Relaxed structures from a DFT study of interstitial H in amorphous In-Ga-Zn oxide (In:Ga:Zn = 2:1:1)

They can include metastable forms and reference structures, such as a clean host or a free molecule. Learned potentials proposed many of the starting structures, and made any amorphous part.

A periodic cell (Ga18In36O99Zn18), relaxed in r2SCAN:
171
Lattice="13.1053 0 0 0 13.1053 0 0 0 13.1053" pbc="T T T"
O 4.93 11.261 0.113
O 2.159 2.049 0.228
O 9.021 4.366 0.448
O 2.445 5.728 0.381
O 10.532 6.784 0.397
In 2.812 10.975 0.419
In 11.157 4.669 0.493
Zn 11.784 11.618 0.463
O 6.483 0.468 0.615
O 12.367 1.051 0.559
In 8.575 0.036 0.676
Ga 1.037 0.607 0.675
In 4.575 5.511 0.716
In 8.116 6.331 0.816
Ga 8.959 9.85 0.949
O 7.747 8.414 1.039
In 5.698 2.357 1.126
In 1.024 6.968 1.331
O 1.86 9.25 1.281
O 4.821 8.508 1.598
O 10.337 12.442 1.572
O 12.747 5.436 1.662
O 6.315 5.742 1.871
O 8.957 1.579 2.126
O 12.631 11.226 2.105
In 5.426 12.155 2.055
In 11.049 1.369 2.151
O 4.363 1.208 2.293
In 2.575 2.471 2.272
O 1.559 0.325 2.45
O 10.95 3.503 2.393
O 3.988 4.105 2.383
O 12.646 8.148 2.373
Ga 0.425 9.726 2.369
O 3.54 11.19 2.435
O 6.974 10.769 2.513
O 6.911 3.051 2.606
In 8.885 3.834 2.587
In 10.649 7.68 2.563
O 9.834 9.636 2.563
O 0.537 2.767 2.8
O 9.224 6.096 2.771
In 6.541 8.736 2.816
In 3.275 9.032 2.948
O 2.239 7.126 3.193
In 10.889 11.398 3.343
Zn 3.151 5.408 3.449
In 12.664 4.41 3.463
Zn 7.648 1.414 3.624
O 6.295 0.099 3.708
Zn 2.29 12.04 3.719
In 5.93 4.495 3.754
O 1.473 9.988 3.941
O 11.612 0.5 3.962
In 0.501 1.178 4.209
Ga 4.625 1.201 4.203
Zn 7.573 11.65 4.151
O 4.811 9.132 4.343
O 2.74 2.13 4.397
O 6.925 7.579 4.474
O 4.642 5.828 4.62
O 7.919 4.534 4.663
O 10.309 7.877 4.736
O 9.366 11.844 4.676
O 1.66 5.012 4.761
In 8.645 6.517 4.888
O 3.891 12.711 4.876
O 8.854 1.837 5.008
O 5.474 2.644 5.014
O 11.659 5.114 5.086
Ga 1.738 6.875 5.071
O 11.887 10.61 5.114
Zn 10.085 0.444 5.321
Ga 5.077 7.495 5.309
Ga 0.299 9.596 5.342
O 1.119 12.62 5.333
O 0.169 7.744 5.4
Zn 4.719 10.849 5.415
Ga 2.061 3.367 5.649
O 0.293 2.728 5.701
O 6.593 10.959 5.664
Zn 10.347 9.582 5.756
O 3.068 7.768 5.912
In 11.525 6.859 6.322
In 8.167 3.213 6.362
In 12.015 3.841 6.734
In 2.819 12.835 6.745
O 3.458 10.841 6.83
Zn 4.932 2.511 6.911
O 9.505 6.314 6.857
In 12.824 12.151 6.94
O 10.974 0.141 7.047
O 5.645 7.258 7.005
O 0.714 10.216 7.031
O 2.995 2.82 7.076
Ga 7.523 10.681 7.133
O 9.322 10.297 7.208
O 10.083 3.278 7.262
O 11.219 8.611 7.421
In 2.52 9.074 7.455
O 6.842 2.039 7.566
O 1.118 0.36 7.892
O 4.438 0.558 7.876
O 7.481 4.648 7.899
Zn 5.724 5.616 7.899
O 12.286 5.57 7.943
Zn 6.311 0.24 7.962
O 2.123 5.183 7.98
Zn 10.666 1.766 8.223
O 7.751 12.205 8.205
O 0.985 7.898 8.359
O 4.95 3.932 8.485
Ga 8.936 5.624 8.464
Zn 5.457 8.44 8.491
O 6.984 9.562 8.475
In 9.979 12.014 8.538
O 12.415 2.78 8.687
Ga 3.086 3.86 8.739
Ga 0.851 6.145 8.79
In 9.565 8.74 8.79
O 12.061 11.395 8.847
In 12.631 9.297 8.852
Ga 0.755 1.677 9.114
Zn 6.682 3.234 9.146
O 3.777 9.132 9.107
O 8.322 7.201 9.312
Zn 3.505 0.514 9.605
O 9.992 0.772 9.697
O 2.386 2.355 9.724
O 5.568 6.702 9.665
O 9.744 4.825 9.914
O 2.458 11.993 9.942
In 11.726 4.388 9.984
O 9.289 10.559 9.966
O 11.187 8.315 10.139
Ga 3.609 10.594 10.171
In 7.197 10.83 10.158
O 5.21 11.451 10.331
O 0.273 5.479 10.447
O 0.113 0.894 10.637
O 2.448 7.12 10.635
O 0.659 9.831 10.592
O 7.676 2.823 10.685
O 3.312 4.643 10.69
Ga 4.11 6.36 10.742
Ga 7.073 7.24 10.707
In 0.425 11.918 10.703
Ga 8.52 1.208 10.772
O 7.407 12.878 10.89
O 4.408 1.156 11.183
O 6.712 8.992 11.262
Ga 1.694 8.575 11.417
Zn 8.588 4.334 11.539
In 11.491 1.264 11.741
Zn 1.641 5.621 11.744
Zn 10.002 11.003 11.665
O 11.608 12.107 11.745
In 3.316 2.8 11.752
O 11.517 3.47 11.884
O 7.679 6.033 11.893
O 3.228 9.648 11.854
In 5.604 12.811 11.914
In 11.487 8.042 12.135
O 9.493 1.228 12.343
O 4.911 6.925 12.301
O 0.427 7.7 12.499
In 5.281 8.994 12.762
O 1.323 12.168 12.792
O 4.914 3.619 12.873
O 8.401 11.21 12.927
O 10.625 9.712 13.017

A periodic cell (Ga18HIn36O99Zn18, charge -1), relaxed in r2SCAN:
172
Lattice="13.1053 0 0 0 13.1053 0 0 0 13.1053" pbc="T T T"
O 4.949 11.322 0.054
O 2.193 2.057 0.283
O 2.3 5.382 0.27
O 10.582 6.758 0.361
In 2.854 11.017 0.371
Zn 11.863 11.679 0.437
O 8.998 4.339 0.532
O 6.511 0.461 0.6
O 12.403 1.014 0.575
In 11.134 4.651 0.551
In 8.615 13.089 0.563
Ga 1.087 0.618 0.71
In 4.382 5.556 0.895
In 8.036 6.275 0.898
Ga 9.091 9.793 0.901
In 5.765 2.351 1.133
O 7.855 8.383 1.062
O 1.878 9.328 1.147
In 1.047 6.816 1.284
O 10.363 12.414 1.529
O 4.945 8.747 1.568
O 12.642 5.469 1.799
O 8.934 1.529 2.015
O 6.218 5.808 1.957
In 5.456 12.137 2.028
In 11.022 1.341 2.126
O 12.687 11.238 2.078
O 4.381 1.262 2.315
In 2.604 2.545 2.331
O 12.728 8.122 2.277
Ga 0.466 9.713 2.275
O 10.951 3.452 2.448
O 3.567 11.205 2.409
O 1.59 0.332 2.473
O 2.715 7.02 2.532
In 10.737 7.621 2.544
O 9.947 9.612 2.521
O 7.022 10.804 2.526
O 6.936 3.061 2.633
O 3.932 4.185 2.562
In 8.914 3.817 2.721
O 0.567 2.794 2.818
O 9.233 6.093 2.78
In 6.612 8.773 2.787
In 3.292 9.002 2.853
In 10.94 11.389 3.315
Zn 7.684 1.341 3.525
In 12.647 4.386 3.573
O 6.299 0.087 3.71
Zn 3.151 5.602 3.703
Zn 2.291 12.004 3.685
In 5.883 4.47 3.766
O 11.643 0.477 3.92
O 1.497 9.915 3.878
In 0.512 1.18 4.205
Ga 4.651 1.174 4.206
Zn 7.613 11.655 4.17
O 4.692 9.084 4.404
O 2.713 2.079 4.496
O 6.909 7.665 4.476
O 9.412 11.889 4.638
O 7.905 4.578 4.677
O 1.598 5.021 4.697
O 10.312 7.918 4.678
O 8.925 1.915 4.825
O 4.708 5.781 4.81
In 8.613 6.584 4.874
O 3.914 12.676 4.853
O 5.453 2.628 5.025
O 11.54 5.134 5.132
O 11.948 10.588 5.076
Zn 10.132 0.508 5.28
Ga 5.122 7.492 5.335
Ga 0.325 9.487 5.283
O 1.147 12.594 5.301
O 0.065 7.668 5.375
Zn 4.736 10.841 5.359
Ga 1.979 3.379 5.626
O 0.216 2.761 5.671
Zn 10.371 9.613 5.705
O 6.614 10.922 5.657
Ga 1.421 6.516 5.88
O 2.904 7.58 6.005
In 8.235 3.199 6.304
In 11.373 6.879 6.351
In 2.837 12.825 6.706
In 12.065 3.991 6.847
Zn 4.927 2.623 6.896
O 9.255 6.705 6.876
O 3.567 10.878 6.874
In 12.869 12.105 6.887
O 11.017 0.087 6.992
O 0.777 10.176 6.957
O 10.156 3.117 7.093
O 2.998 3.284 7.098
O 5.625 7.288 7.059
Ga 7.522 10.65 7.145
O 0.663 5.438 7.196
O 9.337 10.328 7.153
O 11.276 8.679 7.404
In 2.605 9.111 7.397
O 6.914 2.038 7.506
O 1.151 0.43 7.824
O 4.415 0.699 7.801
Zn 6.297 0.269 7.882
O 7.707 4.641 7.916
Zn 6.006 5.66 7.929
Zn 10.755 1.731 8.178
O 11.206 5.531 8.174
O 7.68 12.174 8.228
O 1.098 7.92 8.37
O 5.126 3.957 8.463
H 2.796 5.536 8.505
Ga 9.26 5.575 8.483
O 7.114 9.473 8.499
In 10.024 11.984 8.486
Zn 5.513 8.436 8.576
O 12.434 2.826 8.702
In 9.564 8.684 8.694
Ga 1.273 6.183 8.835
O 12.151 11.393 8.822
Ga 3.297 3.939 8.852
In 12.686 9.279 8.851
Ga 0.795 1.741 9.073
Zn 6.873 3.224 9.103
O 3.818 9.142 9.095
O 8.536 7.096 9.471
Zn 3.503 0.595 9.567
O 9.99 0.737 9.61
O 2.431 2.429 9.684
O 5.652 6.701 9.742
O 9.361 10.538 9.913
O 2.507 12.025 9.881
In 11.671 4.426 10.037
O 9.634 4.579 10.1
O 11.239 8.321 10.114
Ga 3.662 10.629 10.125
O 0.424 5.304 10.207
In 7.275 10.821 10.171
O 5.279 11.466 10.282
O 0.172 0.917 10.589
O 2.492 7.053 10.579
O 0.719 9.821 10.603
Ga 8.582 1.19 10.74
O 3.487 4.598 10.698
Ga 7.209 7.2 10.737
In 0.475 11.93 10.665
O 7.57 2.708 10.769
Ga 4.195 6.331 10.827
O 7.513 12.827 10.99
O 4.397 1.189 11.17
O 6.768 8.959 11.254
Ga 1.769 8.548 11.396
Zn 8.481 4.256 11.647
Zn 10.117 10.951 11.603
In 11.597 1.309 11.748
Zn 1.555 5.564 11.684
O 11.672 12.125 11.709
In 3.341 2.832 11.846
O 3.286 9.657 11.793
In 5.632 12.859 11.863
O 11.711 3.51 11.965
O 7.545 5.964 11.997
In 11.547 7.995 12.099
O 9.592 1.244 12.293
O 4.732 6.961 12.448
O 0.505 7.554 12.412
In 5.3 9.015 12.704
O 1.377 12.227 12.75
O 8.492 11.133 12.88
O 4.882 3.665 13.012
O 10.739 9.688 12.969

A periodic cell (Ga18HIn36O99Zn18, charge -1), relaxed in HSE06:
172
Lattice="13.1053 0 0 0 13.1053 0 0 0 13.1053" pbc="T T T"
O 4.933 11.328 0.069
O 2.187 2.077 0.3
O 2.358 5.467 0.281
O 10.607 6.769 0.358
In 2.851 11.015 0.383
O 9.017 4.37 0.495
In 11.151 4.672 0.528
Zn 11.835 11.672 0.46
In 8.633 0.025 0.602
O 6.522 0.449 0.608
O 12.41 1.05 0.599
Ga 1.089 0.628 0.732
In 4.446 5.48 0.822
In 8.044 6.297 0.858
Ga 9.076 9.81 0.902
In 5.736 2.306 1.143
O 7.859 8.39 1.068
O 1.871 9.348 1.162
In 1.053 6.841 1.281
O 4.924 8.722 1.558
O 10.372 12.457 1.564
O 12.706 5.425 1.73
O 6.244 5.763 1.903
In 5.458 12.11 2.03
O 8.96 1.569 2.051
O 12.672 11.216 2.087
In 11.046 1.368 2.162
O 4.352 1.259 2.313
O 12.693 8.121 2.25
Ga 0.459 9.698 2.293
In 2.587 2.549 2.353
O 10.942 3.484 2.426
O 3.566 11.204 2.416
O 1.567 0.344 2.498
O 3.929 4.187 2.524
In 10.706 7.662 2.539
O 9.941 9.635 2.509
O 6.995 10.779 2.549
O 6.926 3.056 2.594
In 8.895 3.839 2.623
O 9.233 6.11 2.742
O 2.55 7.099 2.682
In 6.591 8.762 2.77
O 0.557 2.791 2.863
In 3.283 9.015 2.863
In 10.945 11.388 3.32
In 12.652 4.416 3.527
Zn 7.664 1.386 3.552
O 6.294 0.086 3.673
In 5.885 4.45 3.743
Zn 3.153 5.609 3.656
Zn 2.28 12.011 3.693
O 11.64 0.492 3.942
O 1.479 9.928 3.889
In 0.506 1.187 4.247
Ga 4.638 1.164 4.195
Zn 7.598 11.652 4.18
O 6.915 7.645 4.437
O 4.695 9.069 4.398
O 2.713 2.086 4.496
O 7.929 4.532 4.621
O 9.414 11.817 4.646
O 1.62 5.006 4.694
O 4.725 5.786 4.749
O 10.289 7.918 4.664
In 8.609 6.554 4.822
O 3.909 12.678 4.857
O 8.842 1.781 4.952
O 5.44 2.625 4.994
O 11.608 5.134 5.117
O 11.933 10.564 5.066
Zn 10.126 0.436 5.303
Ga 5.139 7.478 5.314
Ga 0.311 9.488 5.29
O 1.138 12.605 5.334
O 0.062 7.669 5.398
Zn 4.732 10.822 5.373
Ga 1.986 3.383 5.638
O 0.248 2.728 5.736
Zn 10.353 9.617 5.714
O 6.605 10.943 5.682
Ga 1.423 6.505 5.856
O 2.896 7.567 6.039
In 8.263 3.206 6.307
In 11.358 6.877 6.321
In 2.842 12.817 6.705
In 12.087 3.997 6.837
O 9.274 6.588 6.788
O 3.517 10.861 6.846
Zn 4.933 2.636 6.885
In 12.891 12.106 6.935
O 11.038 0.06 7.012
O 5.634 7.278 7.034
O 0.751 10.164 6.97
O 10.181 3.129 7.083
O 3.02 3.291 7.101
O 0.699 5.421 7.187
O 9.332 10.312 7.193
Ga 7.524 10.652 7.158
O 11.255 8.646 7.428
In 2.577 9.098 7.401
O 6.889 2.066 7.483
Zn 6.314 0.288 7.842
O 4.411 0.673 7.798
O 1.172 0.41 7.859
O 7.72 4.634 7.908
Zn 6.024 5.662 7.932
Zn 10.773 1.728 8.163
O 11.241 5.537 8.153
O 7.684 12.182 8.219
Ga 9.283 5.577 8.444
O 1.091 7.918 8.411
O 5.124 3.974 8.48
H 2.796 5.535 8.537
Zn 5.482 8.431 8.543
O 7.057 9.505 8.505
In 10.021 11.985 8.496
O 12.444 2.826 8.708
Ga 1.251 6.17 8.823
In 9.607 8.722 8.761
O 12.139 11.376 8.838
Ga 3.299 3.932 8.859
In 12.685 9.276 8.856
Ga 0.796 1.732 9.088
Zn 6.873 3.224 9.09
O 3.8 9.163 9.08
O 8.527 7.127 9.399
Zn 3.514 0.572 9.568
O 9.961 0.735 9.578
O 2.432 2.423 9.694
O 5.657 6.714 9.729
O 9.335 10.559 9.932
O 2.498 12.019 9.917
In 11.687 4.428 10.019
O 9.666 4.631 10.075
Ga 3.651 10.625 10.138
O 0.425 5.315 10.222
O 11.25 8.358 10.151
In 7.246 10.832 10.15
O 5.263 11.458 10.311
O 0.153 0.909 10.595
O 2.518 7.063 10.595
O 0.728 9.832 10.602
Ga 8.581 1.173 10.735
O 7.61 2.714 10.742
O 3.48 4.588 10.722
Ga 7.219 7.231 10.7
In 0.476 11.93 10.696
Ga 4.208 6.322 10.813
O 7.49 12.827 10.973
O 4.391 1.157 11.188
O 6.766 8.971 11.267
Ga 1.77 8.551 11.385
Zn 8.5 4.279 11.602
Zn 10.095 10.991 11.62
Zn 1.597 5.58 11.682
O 11.68 12.136 11.733
In 11.61 1.32 11.783
In 3.34 2.794 11.837
O 3.289 9.649 11.806
O 11.689 3.514 11.949
In 5.637 12.843 11.879
O 7.597 6.006 11.956
In 11.564 8.025 12.128
O 9.598 1.214 12.281
O 4.79 6.928 12.426
O 0.511 7.58 12.416
In 5.279 8.989 12.694
O 1.393 12.244 12.775
O 8.502 11.184 12.926
O 4.9 3.602 12.983
O 10.715 9.701 12.964

A periodic cell (Ga18HIn36O99Zn18, charge +1), relaxed in r2SCAN:
172
Lattice="13.1053 0 0 0 13.1053 0 0 0 13.1053" pbc="T T T"
O 4.883 11.364 0.066
O 2.166 2.083 0.244
O 2.284 5.425 0.311
O 10.543 6.76 0.313
O 8.965 4.356 0.402
In 11.108 4.647 0.433
Zn 11.853 11.556 0.433
O 12.374 1.075 0.545
In 2.801 11.047 0.453
O 6.491 0.487 0.567
In 8.565 13.045 0.609
Ga 1.048 0.649 0.67
In 8.025 6.292 0.811
Ga 9.094 9.794 0.85
In 4.354 5.617 0.922
O 7.863 8.386 0.99
In 5.722 2.376 1.05
O 1.902 9.313 1.234
In 1.062 6.863 1.325
O 10.348 12.355 1.513
O 4.992 8.726 1.57
O 12.603 5.493 1.686
O 6.241 5.799 1.909
In 5.441 12.176 2.017
In 10.992 1.279 2.089
O 8.913 1.5 2.069
O 12.687 11.18 2.087
O 4.381 1.278 2.275
In 2.622 2.577 2.272
O 10.921 3.42 2.316
O 1.568 0.325 2.429
O 12.769 8.081 2.444
Ga 0.498 9.686 2.377
O 7.077 10.881 2.448
In 8.869 3.785 2.532
In 10.758 7.592 2.469
O 9.919 9.55 2.486
O 3.581 11.195 2.464
O 6.9 3.049 2.57
O 3.904 4.244 2.617
O 2.751 6.998 2.583
O 9.283 6.023 2.695
In 6.711 8.852 2.725
O 0.612 2.853 2.843
In 3.357 8.982 2.88
In 10.934 11.31 3.297
In 12.535 4.376 3.416
Zn 7.642 1.4 3.579
O 6.282 0.1 3.702
In 5.871 4.455 3.731
Zn 2.306 12.021 3.709
Zn 3.147 5.632 3.828
O 11.612 0.456 3.902
O 1.554 9.848 3.962
In 0.488 1.151 4.129
Zn 7.606 11.689 4.147
Ga 4.634 1.189 4.181
O 2.738 2.042 4.407
O 7.235 7.756 4.436
O 4.841 9.071 4.369
O 7.91 4.524 4.627
O 9.423 11.777 4.643
O 10.424 7.818 4.671
O 4.839 5.911 4.77
In 8.814 6.42 4.793
O 3.914 12.692 4.867
O 8.848 1.812 4.975
O 5.453 2.643 5.017
O 11.96 10.436 5.02
O 1.774 5.036 5.072
O 11.565 5.062 5.061
Ga 5.554 7.548 5.187
Zn 10.09 0.412 5.25
Ga 0.356 9.381 5.322
O 1.126 12.604 5.282
Zn 4.723 10.841 5.377
Ga 2.02 3.252 5.603
O 0.344 7.522 5.598
O 6.606 10.919 5.614
O 0.241 2.67 5.667
Zn 10.351 9.555 5.7
In 8.132 3.198 6.317
Ga 1.667 6.402 6.332
In 11.539 6.845 6.313
O 3.006 7.681 6.311
In 11.972 3.807 6.699
H 3.883 7.37 6.692
In 2.826 12.87 6.702
O 9.517 6.319 6.836
Zn 4.892 2.553 6.902
O 3.511 10.895 6.853
In 12.831 12.136 6.862
O 10.978 0.132 6.983
O 5.436 7.358 7.009
O 0.688 10.198 6.977
O 2.937 2.93 7.104
O 9.313 10.294 7.149
Ga 7.517 10.7 7.108
O 10.032 3.294 7.268
O 11.197 8.609 7.389
O 6.821 2.067 7.554
In 2.468 9.293 7.612
O 1.117 0.367 7.836
O 4.418 0.636 7.844
Zn 6.291 0.266 7.944
O 7.447 4.686 7.852
O 12.36 5.551 7.9
Zn 5.752 5.693 7.903
O 2.074 5.43 7.961
Zn 10.628 1.74 8.163
O 7.735 12.226 8.17
O 0.933 7.929 8.331
O 4.924 4.008 8.43
Ga 8.928 5.614 8.424
O 7.003 9.583 8.469
In 9.974 12.014 8.475
O 12.385 2.766 8.634
Zn 5.45 8.527 8.571
Ga 3.066 3.945 8.714
In 9.53 8.735 8.731
In 12.569 9.339 8.829
O 12.059 11.418 8.789
Ga 0.773 6.263 8.998
Ga 0.739 1.676 9.063
Zn 6.654 3.266 9.115
O 3.763 9.181 9.194
O 8.28 7.197 9.258
Zn 3.477 0.626 9.575
O 9.974 0.762 9.652
O 2.325 2.435 9.691
O 5.506 6.752 9.685
In 11.657 4.309 9.94
O 9.707 4.853 9.901
O 9.304 10.556 9.91
O 2.473 12.063 9.919
O 11.175 8.291 10.087
Ga 3.618 10.679 10.224
In 7.224 10.862 10.175
O 5.233 11.499 10.306
O 0.122 5.491 10.51
O 0.681 9.847 10.536
O 0.101 0.907 10.59
O 3.264 4.68 10.574
O 2.338 7.11 10.582
Ga 8.524 1.22 10.748
O 7.651 2.825 10.651
Ga 7.07 7.252 10.672
In 0.454 11.943 10.691
Ga 4.044 6.388 10.775
O 7.405 12.896 10.894
O 4.41 1.29 11.133
O 6.668 8.994 11.216
Ga 1.694 8.61 11.435
Zn 8.526 4.348 11.508
Zn 10.083 10.978 11.584
In 11.495 1.236 11.728
Zn 1.535 5.599 11.737
O 11.651 12.102 11.725
In 3.27 2.897 11.772
O 11.483 3.436 11.846
O 7.586 6.03 11.875
O 3.211 9.696 11.855
In 5.564 12.9 11.862
In 11.528 7.983 12.067
O 9.496 1.194 12.321
O 4.676 6.968 12.393
O 0.462 7.697 12.516
In 5.225 9.029 12.694
O 8.462 11.129 12.825
O 1.33 12.22 12.763
O 10.743 9.696 12.941
O 4.784 3.72 12.991

A periodic cell (Ga18HIn36O99Zn18, charge +1), relaxed in HSE06:
172
Lattice="13.1053 0 0 0 13.1053 0 0 0 13.1053" pbc="T T T"
O 4.87 11.373 0.08
O 2.161 2.111 0.262
O 2.355 5.514 0.298
O 10.561 6.769 0.326
O 8.984 4.377 0.381
In 11.117 4.662 0.418
In 2.801 11.043 0.464
Zn 11.808 11.532 0.459
O 6.498 0.474 0.574
O 12.38 1.113 0.57
In 8.58 13.08 0.615
Ga 1.049 0.669 0.697
In 4.427 5.541 0.838
In 8.039 6.3 0.785
Ga 9.067 9.81 0.861
O 7.866 8.38 1.005
In 5.708 2.338 1.066
O 1.879 9.335 1.239
In 1.064 6.873 1.312
O 10.343 12.387 1.541
O 12.677 5.427 1.606
O 4.957 8.703 1.557
O 6.264 5.77 1.864
In 5.443 12.146 2.018
In 10.998 1.294 2.111
O 8.925 1.531 2.068
O 12.66 11.158 2.102
O 4.36 1.278 2.273
In 2.614 2.58 2.295
O 10.914 3.44 2.299
O 12.722 8.07 2.393
Ga 0.472 9.666 2.389
O 1.545 0.34 2.457
O 6.901 3.054 2.543
In 8.862 3.795 2.479
In 10.713 7.629 2.476
O 9.9 9.571 2.488
O 7.041 10.84 2.471
O 3.575 11.192 2.468
O 3.915 4.246 2.57
O 9.28 6.027 2.683
O 2.58 7.072 2.721
In 6.672 8.823 2.708
O 0.626 2.867 2.906
In 3.33 8.991 2.882
In 10.923 11.31 3.31
In 12.527 4.399 3.365
Zn 7.635 1.419 3.582
O 6.281 0.098 3.668
In 5.875 4.439 3.715
Zn 2.293 12.029 3.713
Zn 3.159 5.633 3.773
O 11.615 0.487 3.912
O 1.525 9.855 3.963
In 0.483 1.16 4.165
Ga 4.629 1.176 4.17
Zn 7.588 11.671 4.154
O 2.748 2.041 4.412
O 7.215 7.736 4.409
O 4.825 9.055 4.355
O 7.911 4.511 4.61
O 9.412 11.787 4.629
O 4.849 5.904 4.723
O 10.402 7.794 4.67
In 8.792 6.41 4.773
O 3.911 12.689 4.866
O 8.812 1.775 5.008
O 5.446 2.638 4.986
O 11.934 10.377 4.988
O 1.819 5.018 5.063
O 11.646 5.056 5.052
Ga 5.541 7.536 5.17
Zn 10.093 0.406 5.258
Ga 0.347 9.381 5.33
O 1.114 12.616 5.314
Zn 4.712 10.818 5.385
Ga 2.033 3.245 5.61
O 6.593 10.923 5.635
O 0.274 2.638 5.733
O 0.348 7.524 5.651
Zn 10.358 9.527 5.732
In 8.164 3.208 6.312
Ga 1.695 6.381 6.293
In 11.531 6.833 6.298
O 2.999 7.685 6.344
In 11.991 3.801 6.689
H 3.882 7.384 6.705
In 2.833 12.858 6.696
O 9.527 6.264 6.791
O 3.462 10.877 6.828
Zn 4.899 2.572 6.885
In 12.857 12.152 6.923
O 10.995 0.108 6.986
O 5.424 7.351 6.988
O 0.66 10.195 6.985
O 2.961 2.951 7.108
Ga 7.516 10.691 7.115
O 10.067 3.26 7.227
O 9.306 10.274 7.169
O 11.184 8.569 7.423
O 6.817 2.092 7.524
In 2.433 9.288 7.624
O 4.418 0.616 7.832
O 7.471 4.693 7.846
Zn 6.308 0.286 7.894
O 1.149 0.362 7.869
O 2.058 5.432 7.946
O 12.34 5.544 7.885
Zn 5.776 5.701 7.904
Zn 10.658 1.724 8.159
O 7.735 12.226 8.153
O 4.93 4.028 8.434
Ga 8.944 5.634 8.408
O 0.924 7.956 8.421
Zn 5.426 8.527 8.548
O 6.967 9.601 8.476
In 9.963 12.01 8.467
O 12.394 2.767 8.647
Ga 3.073 3.955 8.715
In 9.548 8.756 8.773
O 12.032 11.403 8.792
Ga 0.726 6.248 8.946
In 12.555 9.349 8.859
Ga 0.746 1.677 9.081
Zn 6.667 3.272 9.095
O 8.295 7.216 9.241
O 3.75 9.21 9.177
Zn 3.488 0.61 9.568
O 9.947 0.746 9.619
O 2.329 2.443 9.697
O 5.523 6.768 9.673
In 11.673 4.3 9.949
O 9.739 4.866 9.869
O 9.281 10.574 9.918
O 2.47 12.061 9.954
O 11.167 8.337 10.135
Ga 3.614 10.679 10.238
In 7.203 10.869 10.161
O 5.227 11.491 10.335
O 0.151 5.469 10.483
O 0.086 0.901 10.595
O 7.678 2.823 10.625
O 3.281 4.674 10.585
O 2.391 7.13 10.613
O 0.674 9.871 10.567
Ga 8.525 1.206 10.73
Ga 7.079 7.273 10.663
Ga 4.072 6.382 10.768
In 0.474 11.954 10.754
O 7.392 12.895 10.891
O 4.392 1.254 11.151
O 6.67 9.005 11.233
Ga 1.694 8.615 11.426
Zn 8.542 4.356 11.475
Zn 10.068 11.001 11.591
Zn 1.57 5.625 11.716
In 11.51 1.242 11.763
In 3.272 2.868 11.764
O 11.476 3.439 11.844
O 7.634 6.055 11.849
O 11.658 12.111 11.753
O 3.217 9.693 11.867
In 5.568 12.889 11.875
In 11.534 8.01 12.104
O 9.505 1.179 12.296
O 4.767 6.935 12.365
O 0.461 7.7 12.502
In 5.207 9.007 12.686
O 1.357 12.25 12.793
O 10.715 9.708 12.949
O 8.466 11.164 12.862
O 4.816 3.658 12.957
